Relaxed structures from a DFT study of the reaction O-SiH2(NEt2)* + OH → O-SiH(NEt2)* + H2O (hydrogen abstraction by a radical; following O-H* + SiH2(NEt2)2 → O-SiH2(NEt2)* + HNEt2; the grafted Si is bonded to one O of the surface) on α-cristobalite SiO2(101) with 4.9 single silanols per nm²

They can include metastable forms, forms that only their symmetry keeps from distorting, and reference structures, such as a clean host or a free molecule. Many lattices were held, and may come from another functional. Learned potentials proposed many of the starting structures, and made any amorphous part.

A slab (4 C, 28 H, 1 N, 65 O and 33 Si atoms, net moment 1 μB), relaxed in r2SCAN+rVV10 with the first 40 atoms held:
131
Lattice="12.8567 0 0 -2.0524 12.6918 0 0 0 25" pbc="T T F"
H 7.08 2.814 6
H 3.353 5.987 6
H -0.375 9.16 6
H 8.755 12.333 6
H 1.73 0.184 6.474
H 10.859 3.357 6.474
H 7.132 6.53 6.474
H 3.405 9.703 6.474
O 5.86 1.102 7.332
O 2.133 4.275 7.332
O 11.262 7.448 7.332
O 7.535 10.621 7.332
Si 6.589 2.542 7.355
Si 2.862 5.715 7.355
Si -0.866 8.888 7.355
Si 8.264 12.061 7.355
Si 2.254 0.294 7.843
O 9.266 0.518 7.774
Si 11.383 3.467 7.843
O 5.539 3.691 7.774
Si 7.656 6.64 7.843
O 1.812 6.864 7.774
Si 3.929 9.813 7.843
O 10.942 10.037 7.774
O 0 2.816 7.898
O 9.129 5.989 7.898
O 5.402 9.162 7.898
O 1.675 12.335 7.898
Si 5.232 0.017 8.345
O 2.383 1.84 8.29
Si 1.505 3.19 8.345
O 11.512 5.013 8.29
Si 10.634 6.363 8.345
O 7.785 8.186 8.29
Si 6.907 9.536 8.345
O 4.058 11.358 8.29
O 7.806 2.577 8.414
O 4.078 5.75 8.414
O 0.351 8.923 8.414
O 9.48 12.096 8.414
Si 10.778 11.239 8.845
Si 9.108 1.722 8.851
O 10.41 2.677 8.865
Si 5.376 4.889 8.858
O 6.679 5.846 8.866
Si 1.645 8.067 8.857
O 2.958 9.012 8.867
O -0.772 12.19 8.868
O 5.298 0.658 9.82
O 1.55 3.839 9.819
O 10.681 7.006 9.821
O 6.896 10.117 9.862
O 5.184 4.292 10.349
O 10.538 10.67 10.335
O 8.941 1.154 10.356
O 1.389 7.541 10.362
O 0.132 2.124 11.202
O 9.21 5.323 11.194
O 1.884 11.582 11.183
Si 4.642 0.344 11.255
Si 0.901 3.549 11.26
Si 10.018 6.726 11.256
O 5.55 8.471 11.442
Si 6.325 9.881 11.356
O 3.567 1.504 11.587
O -0.132 4.733 11.621
O 9.006 7.932 11.611
O 5.325 11.094 11.746
Si -1.737 10.852 11.833
Si 9.451 1.377 11.878
Si 5.663 4.461 11.89
Si 1.927 7.674 11.886
O -0.265 10.213 11.922
O 3.388 7.007 11.955
O 10.916 0.747 12.12
O 7.158 3.877 12.097
O -1.612 12.408 12.25
O 9.569 2.942 12.263
Si 8.691 4.297 12.344
O 5.743 6.009 12.315
Si 1.246 10.617 12.331
O 5.8 0.401 12.387
Si 12.471 1.099 12.353
O 2.069 3.544 12.38
O 11.17 6.719 12.389
O 2.059 9.215 12.384
O 7.541 9.935 12.431
Si 4.884 7.377 12.453
Si 3.362 2.633 12.733
O 8.401 0.615 12.842
O 4.653 3.602 12.826
Si -0.365 5.862 12.76
O 0.901 6.862 12.848
Si 8.864 9.062 12.758
O 10.13 10.057 12.834
Si 5.093 12.296 12.795
O 1.272 11.462 13.711
O -0.151 1.797 13.81
O 8.887 5.024 13.796
O 4.8 7.87 13.969
H 3.191 0.916 14.121
H 0.765 1.772 14.129
O 2.998 1.867 14.129
H 9.787 4.988 14.154
O -0.714 5.142 14.18
H 8.655 7.38 14.222
O 8.689 8.347 14.216
H -0.393 4.239 14.3
O 4.88 11.686 14.292
H 5.464 8.408 14.476
H 1.861 11.255 14.503
H 6.244 10.27 14.992
H 1.074 9.097 15.097
H 3.597 9.43 15.06
H 7.285 9.134 15.162
H 5.513 0.835 15.402
O 6.379 9.402 15.398
H 2.027 7.762 15.74
Si 4.081 12.191 15.652
C 1.742 8.802 15.911
C 3.002 9.651 15.946
N 2.733 11.109 15.931
H 0.794 11.146 16.718
H 1.178 8.846 16.847
H 3.614 9.378 16.816
H 1.658 12.67 16.803
C 1.771 11.588 16.944
C 2.169 11.29 18.381
H 2.229 10.216 18.568
H 3.143 11.729 18.614
H 1.431 11.708 19.071

A slab (4 C, 26 H, 1 N, 64 O and 33 Si atoms, net moment 1 μB), relaxed in r2SCAN+rVV10 with the first 40 atoms held:
128
Lattice="12.8567 0 0 -2.0524 12.6918 0 0 0 25" pbc="T T F"
H 7.08 2.814 6
H 3.353 5.987 6
H -0.375 9.16 6
H 8.755 12.333 6
H 1.73 0.184 6.474
H 10.859 3.357 6.474
H 7.132 6.53 6.474
H 3.405 9.703 6.474
O 5.86 1.102 7.332
O 2.133 4.275 7.332
O 11.262 7.448 7.332
O 7.535 10.621 7.332
Si 6.589 2.542 7.355
Si 2.862 5.715 7.355
Si -0.866 8.888 7.355
Si 8.264 12.061 7.355
Si 2.254 0.294 7.843
O 9.266 0.518 7.774
Si 11.383 3.467 7.843
O 5.539 3.691 7.774
Si 7.656 6.64 7.843
O 1.812 6.864 7.774
Si 3.929 9.813 7.843
O 10.942 10.037 7.774
O 0 2.816 7.898
O 9.129 5.989 7.898
O 5.402 9.162 7.898
O 1.675 12.335 7.898
Si 5.232 0.017 8.345
O 2.383 1.84 8.29
Si 1.505 3.19 8.345
O 11.512 5.013 8.29
Si 10.634 6.363 8.345
O 7.785 8.186 8.29
Si 6.907 9.536 8.345
O 4.058 11.358 8.29
O 7.806 2.577 8.414
O 4.078 5.75 8.414
O 0.351 8.923 8.414
O 9.48 12.096 8.414
Si 9.108 1.722 8.848
Si 5.376 4.884 8.85
O 10.409 2.679 8.864
O 6.675 5.848 8.867
Si 1.654 8.068 8.863
O 2.957 9.022 8.865
Si 10.775 11.239 8.85
O -0.774 12.188 8.868
O 5.284 0.669 9.815
O 1.531 3.837 9.823
O 10.669 7.013 9.82
O 6.875 10.155 9.843
O 8.939 1.152 10.35
O 5.182 4.226 10.313
O 10.52 10.677 10.343
O 1.498 7.54 10.389
Si 4.582 0.415 11.239
O 0.063 2.186 11.236
O 9.128 5.406 11.207
Si 9.966 6.792 11.248
O 1.758 11.684 11.177
Si 0.86 3.597 11.265
Si 6.248 9.983 11.32
O 5.435 8.585 11.402
O 3.538 1.615 11.529
O -0.144 4.82 11.594
O 8.977 8.026 11.564
O 5.273 11.224 11.675
Si 5.642 4.472 11.845
Si 9.41 1.427 11.875
Si 1.921 7.759 11.944
Si 11.043 10.882 11.861
O -0.34 10.253 11.997
O 7.127 3.902 12.131
O 5.731 6.058 12.094
O 10.861 0.789 12.171
O 9.557 3.005 12.192
O -1.681 12.446 12.248
Si 8.662 4.34 12.342
O 3.38 7.15 12.272
Si 1.171 10.712 12.345
O 5.719 0.471 12.388
Si 12.417 1.143 12.381
O 2.016 3.597 12.399
O 11.109 6.77 12.394
Si 4.959 7.428 12.439
O 2.006 9.32 12.366
O 7.448 10.009 12.407
Si 3.329 2.698 12.718
Si -0.406 5.932 12.743
Si 8.75 9.117 12.742
O 8.319 0.73 12.835
O 4.601 3.698 12.817
Si 5.03 12.388 12.783
O 0.838 6.96 12.852
O 10.033 10.096 12.856
O 1.281 11.533 13.733
O -0.178 1.825 13.841
O 8.89 5.021 13.809
O 5.318 7.811 13.978
H 3.191 0.936 14.073
O 3.007 1.892 14.099
H 9.797 4.968 14.146
O 8.394 8.343 14.135
H 0.74 1.789 14.15
O -0.741 5.195 14.16
H 6.259 7.928 14.186
H -0.389 4.305 14.286
H 8.78 7.467 14.263
O 4.849 11.782 14.268
H 1.854 11.121 14.483
H 0.287 9.358 14.945
Si 4.378 10.37 14.963
H 2.629 8.464 15.102
H 4.846 0.542 15.743
N 2.759 10.483 15.661
C 0.712 9.018 15.893
C 2.229 9.111 15.893
H 0.416 7.975 16.035
H 5.363 10.079 16.046
H 6.276 0.021 16.639
C 5.184 0.056 16.662
H 0.262 9.603 16.698
H 2.625 8.726 16.845
C 2.52 11.368 16.823
H 1.436 11.465 16.954
H 4.888 0.685 17.504
H 2.912 10.886 17.732

A slab (4 C, 26 H, 1 N, 64 O and 33 Si atoms, net moment 1 μB), relaxed in r2SCAN+rVV10 with the first 40 atoms held:
128
Lattice="12.8567 0 0 -2.0524 12.6918 0 0 0 25" pbc="T T F"
H 7.08 2.814 6
H 3.353 5.987 6
H -0.375 9.16 6
H 8.755 12.333 6
H 1.73 0.184 6.474
H 10.859 3.357 6.474
H 7.132 6.53 6.474
H 3.405 9.703 6.474
O 5.86 1.102 7.332
O 2.133 4.275 7.332
O 11.262 7.448 7.332
O 7.535 10.621 7.332
Si 6.589 2.542 7.355
Si 2.862 5.715 7.355
Si -0.866 8.888 7.355
Si 8.264 12.061 7.355
Si 2.254 0.294 7.843
O 9.266 0.518 7.774
Si 11.383 3.467 7.843
O 5.539 3.691 7.774
Si 7.656 6.64 7.843
O 1.812 6.864 7.774
Si 3.929 9.813 7.843
O 10.942 10.037 7.774
O 0 2.816 7.898
O 9.129 5.989 7.898
O 5.402 9.162 7.898
O 1.675 12.335 7.898
Si 5.232 0.017 8.345
O 2.383 1.84 8.29
Si 1.505 3.19 8.345
O 11.512 5.013 8.29
Si 10.634 6.363 8.345
O 7.785 8.186 8.29
Si 6.907 9.536 8.345
O 4.058 11.358 8.29
O 7.806 2.577 8.414
O 4.078 5.75 8.414
O 0.351 8.923 8.414
O 9.48 12.096 8.414
Si 9.108 1.722 8.848
O 10.409 2.679 8.864
Si 5.376 4.885 8.851
O 6.675 5.848 8.867
Si 1.654 8.069 8.863
O 2.958 9.021 8.865
Si 10.775 11.239 8.851
O -0.773 12.189 8.868
O 5.284 0.665 9.817
O 1.532 3.84 9.821
O 10.668 7.015 9.819
O 6.878 10.155 9.841
O 8.94 1.153 10.349
O 5.181 4.233 10.317
O 10.52 10.679 10.343
O 1.495 7.545 10.39
Si 4.584 0.414 11.243
O 0.061 2.192 11.234
O 9.122 5.414 11.208
Si 9.964 6.797 11.248
O 1.759 11.684 11.188
Si 0.86 3.602 11.262
Si 6.249 9.987 11.318
O 5.434 8.59 11.403
O 3.542 1.617 11.53
O -0.142 4.826 11.591
O 8.979 8.034 11.565
O 5.277 11.232 11.663
Si 5.64 4.479 11.85
Si 9.41 1.434 11.873
Si 1.919 7.765 11.945
Si 11.043 10.887 11.861
O -0.341 10.258 11.999
O 7.124 3.908 12.135
O 5.729 6.064 12.104
O 10.86 0.796 12.172
O 9.556 3.012 12.187
O -1.681 12.452 12.245
Si 8.66 4.346 12.343
O 3.377 7.154 12.269
O 5.718 0.467 12.395
Si 12.417 1.149 12.379
O 2.017 3.602 12.395
O 11.107 6.772 12.394
Si 4.955 7.436 12.443
O 2.006 9.326 12.371
O 7.447 10.015 12.406
Si 1.166 10.716 12.357
Si 3.328 2.701 12.717
Si -0.407 5.936 12.742
Si 8.75 9.125 12.742
O 8.318 0.739 12.833
O 4.6 3.702 12.821
Si 5.037 12.388 12.779
O 0.835 6.966 12.853
O 10.031 10.105 12.857
O 1.254 11.543 13.743
O -0.177 1.832 13.838
O 8.891 5.023 13.811
O 5.308 7.832 13.98
H 3.169 0.936 14.063
H 0.743 1.799 14.145
O 3 1.894 14.096
H 9.799 4.973 14.144
O 8.392 8.353 14.136
O -0.743 5.194 14.156
H 6.248 7.952 14.189
H -0.392 4.303 14.28
H 8.776 7.477 14.265
O 4.876 11.77 14.259
H 1.881 11.226 14.495
H 1.947 8.898 14.949
Si 4.366 10.421 15.042
H 4.945 0.719 15.65
N 2.759 10.667 15.722
C 2.017 9.395 15.922
H 5.367 10.171 16.119
H 0.993 9.66 16.216
H 6.343 0.209 16.602
C 5.252 0.278 16.602
H 3.614 8.092 16.59
C 2.543 11.622 16.833
C 2.634 8.438 16.931
H 1.456 11.752 16.929
H 1.996 7.557 17.044
H 4.961 0.964 17.4
H 2.898 11.195 17.781
H 2.751 8.896 17.915

A slab (4 C, 26 H, 1 N, 64 O and 33 Si atoms, net moment 1 μB), relaxed in r2SCAN+rVV10 with the first 40 atoms held:
128
Lattice="12.8567 0 0 -2.0524 12.6918 0 0 0 25" pbc="T T F"
H 7.08 2.814 6
H 3.353 5.987 6
H -0.375 9.16 6
H 8.755 12.333 6
H 1.73 0.184 6.474
H 10.859 3.357 6.474
H 7.132 6.53 6.474
H 3.405 9.703 6.474
O 5.86 1.102 7.332
O 2.133 4.275 7.332
O 11.262 7.448 7.332
O 7.535 10.621 7.332
Si 6.589 2.542 7.355
Si 2.862 5.715 7.355
Si -0.866 8.888 7.355
Si 8.264 12.061 7.355
Si 2.254 0.294 7.843
O 9.266 0.518 7.774
Si 11.383 3.467 7.843
O 5.539 3.691 7.774
Si 7.656 6.64 7.843
O 1.812 6.864 7.774
Si 3.929 9.813 7.843
O 10.942 10.037 7.774
O 0 2.816 7.898
O 9.129 5.989 7.898
O 5.402 9.162 7.898
O 1.675 12.335 7.898
Si 5.232 0.017 8.345
O 2.383 1.84 8.29
Si 1.505 3.19 8.345
O 11.512 5.013 8.29
Si 10.634 6.363 8.345
O 7.785 8.186 8.29
Si 6.907 9.536 8.345
O 4.058 11.358 8.29
O 7.806 2.577 8.414
O 4.078 5.75 8.414
O 0.351 8.923 8.414
O 9.48 12.096 8.414
Si 9.099 1.716 8.856
O 10.409 2.666 8.869
Si 5.38 4.895 8.859
O 6.682 5.852 8.867
Si 1.655 8.07 8.862
O 2.961 9.021 8.863
Si 10.769 11.236 8.855
O -0.774 12.182 8.867
O 5.286 0.62 9.845
O 1.469 3.791 9.843
O 10.685 7.006 9.819
O 7.002 10.196 9.8
O 8.829 1.153 10.346
O 10.475 10.666 10.339
O 5.194 4.39 10.388
O 1.527 7.555 10.397
O 9.296 5.264 11.216
O 5.471 8.539 11.174
Si 6.273 9.958 11.191
O 1.627 11.765 11.229
Si 4.594 0.41 11.288
Si 0.882 3.589 11.339
Si 10.02 6.713 11.251
O 0.115 2.166 11.445
O 5.231 11.145 11.449
O 8.93 7.887 11.539
O 3.703 1.707 11.613
O -0.113 4.822 11.677
Si 9.354 1.293 11.873
Si 5.68 4.58 11.925
Si 10.985 10.831 11.867
O 10.825 0.653 11.966
Si 1.9 7.831 11.953
O -0.4 10.184 11.963
O 7.165 4.013 12.145
O 9.462 2.843 12.319
O 5.762 6.167 12.335
O 3.401 7.291 12.323
Si 4.964 7.546 12.33
O 7.401 9.937 12.349
O -1.744 12.372 12.318
O 2.122 3.672 12.371
Si 8.734 4.278 12.387
O 11.147 6.793 12.4
O 1.986 9.395 12.351
Si 1.069 10.733 12.356
O 5.717 0.268 12.46
Si 12.317 1.065 12.456
Si 8.7 9.019 12.665
Si 5.027 12.143 12.71
O 8.325 0.469 12.833
Si 3.406 2.784 12.791
Si -0.376 5.956 12.812
O 9.977 9.978 12.832
O 4.666 3.811 12.905
O 0.868 7 12.866
O 8.977 5.02 13.822
O 5.514 8.358 13.779
O 1.121 11.417 13.816
H 6.524 8.203 13.908
H 0.958 12.366 13.93
O 12.204 1.585 13.972
O 8.168 8.219 14.02
O 4.901 11.159 14.008
O 3.146 1.928 14.144
H 9.875 4.954 14.189
H 8.547 7.339 14.182
O -0.743 5.325 14.257
H 0.052 2.115 14.404
H -0.122 4.673 14.655
H 2.525 2.341 14.79
Si 5.113 9.781 14.82
H 2.12 7.188 15.082
H 6.416 9.814 15.496
H 2.881 11.179 15.586
N 3.762 9.293 15.669
H 4.53 7.353 15.857
H 1.76 9.885 15.886
C 2.408 7.247 16.134
C 2.756 10.253 16.15
C 3.736 7.963 16.303
H 2.486 6.226 16.517
H 1.603 7.746 16.679
H 3.983 8.052 17.369
C 2.843 10.53 17.642
H 3.838 10.889 17.922
H 2.116 11.3 17.912
H 2.618 9.645 18.241

A slab (4 C, 26 H, 1 N, 64 O and 33 Si atoms, net moment 1 μB), relaxed in r2SCAN+rVV10 with the first 40 atoms held:
128
Lattice="12.8567 0 0 -2.0524 12.6918 0 0 0 25" pbc="T T F"
H 7.08 2.814 6
H 3.353 5.987 6
H -0.375 9.16 6
H 8.755 12.333 6
H 1.73 0.184 6.474
H 10.859 3.357 6.474
H 7.132 6.53 6.474
H 3.405 9.703 6.474
O 5.86 1.102 7.332
O 2.133 4.275 7.332
O 11.262 7.448 7.332
O 7.535 10.621 7.332
Si 6.589 2.542 7.355
Si 2.862 5.715 7.355
Si -0.866 8.888 7.355
Si 8.264 12.061 7.355
Si 2.254 0.294 7.843
O 9.266 0.518 7.774
Si 11.383 3.467 7.843
O 5.539 3.691 7.774
Si 7.656 6.64 7.843
O 1.812 6.864 7.774
Si 3.929 9.813 7.843
O 10.942 10.037 7.774
O 0 2.816 7.898
O 9.129 5.989 7.898
O 5.402 9.162 7.898
O 1.675 12.335 7.898
Si 5.232 0.017 8.345
O 2.383 1.84 8.29
Si 1.505 3.19 8.345
O 11.512 5.013 8.29
Si 10.634 6.363 8.345
O 7.785 8.186 8.29
Si 6.907 9.536 8.345
O 4.058 11.358 8.29
O 7.806 2.577 8.414
O 4.078 5.75 8.414
O 0.351 8.923 8.414
O 9.48 12.096 8.414
Si 9.107 1.721 8.851
O 10.409 2.677 8.865
Si 5.377 4.888 8.854
O 6.679 5.847 8.867
Si 1.652 8.069 8.86
O 2.958 9.02 8.866
Si 10.776 11.238 8.851
O -0.773 12.189 8.868
O 5.278 0.653 9.823
O 1.539 3.831 9.824
O 10.671 7.002 9.824
O 6.897 10.168 9.833
O 5.178 4.279 10.338
O 10.53 10.671 10.343
O 8.93 1.154 10.353
O 1.465 7.538 10.378
O 0.1 2.138 11.223
O 9.181 5.338 11.207
O 1.78 11.643 11.202
Si 4.598 0.378 11.254
Si 0.875 3.562 11.264
Si 9.986 6.745 11.256
O 5.485 8.507 11.3
Si 6.265 9.927 11.298
O 3.555 1.573 11.566
O -0.15 4.763 11.602
O 8.974 7.954 11.591
O 5.256 11.132 11.674
Si 9.412 1.379 11.883
Si 5.648 4.48 11.876
Si 1.921 7.724 11.925
Si 11.054 10.85 11.864
O -0.327 10.222 11.998
O 10.877 0.759 12.143
O 7.133 3.892 12.121
O 5.748 6.048 12.231
O 3.391 7.108 12.17
O 9.535 2.946 12.262
O -1.671 12.409 12.273
O 5.748 0.42 12.392
Si 12.431 1.111 12.372
O 2.033 3.573 12.394
Si 8.67 4.306 12.355
O 11.135 6.735 12.396
Si 4.95 7.439 12.405
O 2.019 9.276 12.382
O 7.455 9.954 12.393
Si 1.184 10.665 12.361
Si 3.341 2.677 12.734
Si -0.389 5.885 12.747
Si 8.757 9.068 12.75
O 8.349 0.618 12.831
O 4.615 3.673 12.829
O 0.865 6.902 12.84
O 10.039 10.052 12.843
Si 5.041 12.295 12.777
O -0.181 1.814 13.827
O 8.881 5.019 13.811
O 1.258 11.488 13.752
O 5.182 8.022 13.9
H 3.213 0.95 14.128
H 0.733 1.778 14.147
O 3.003 1.899 14.127
H 9.783 4.972 14.16
O -0.714 5.153 14.167
H 8.689 7.407 14.249
H 6.096 8.186 14.175
O 8.414 8.329 14.16
O 4.825 11.637 14.239
H -0.402 4.244 14.269
H 1.854 11.215 14.521
H 1.133 8.961 14.964
H 3.669 9.305 15.017
H 5.582 0.699 15.606
H 2.06 7.604 15.597
Si 4.124 12.02 15.671
C 1.776 8.642 15.788
C 3.034 9.49 15.886
N 2.761 10.946 15.92
H 1.185 8.659 16.706
H 0.827 10.956 16.723
H 3.615 9.188 16.768
H 1.701 12.467 16.873
C 1.809 11.38 16.963
C 2.208 11.013 18.384
H 2.259 9.931 18.525
H 3.184 11.434 18.639
H 1.473 11.406 19.091
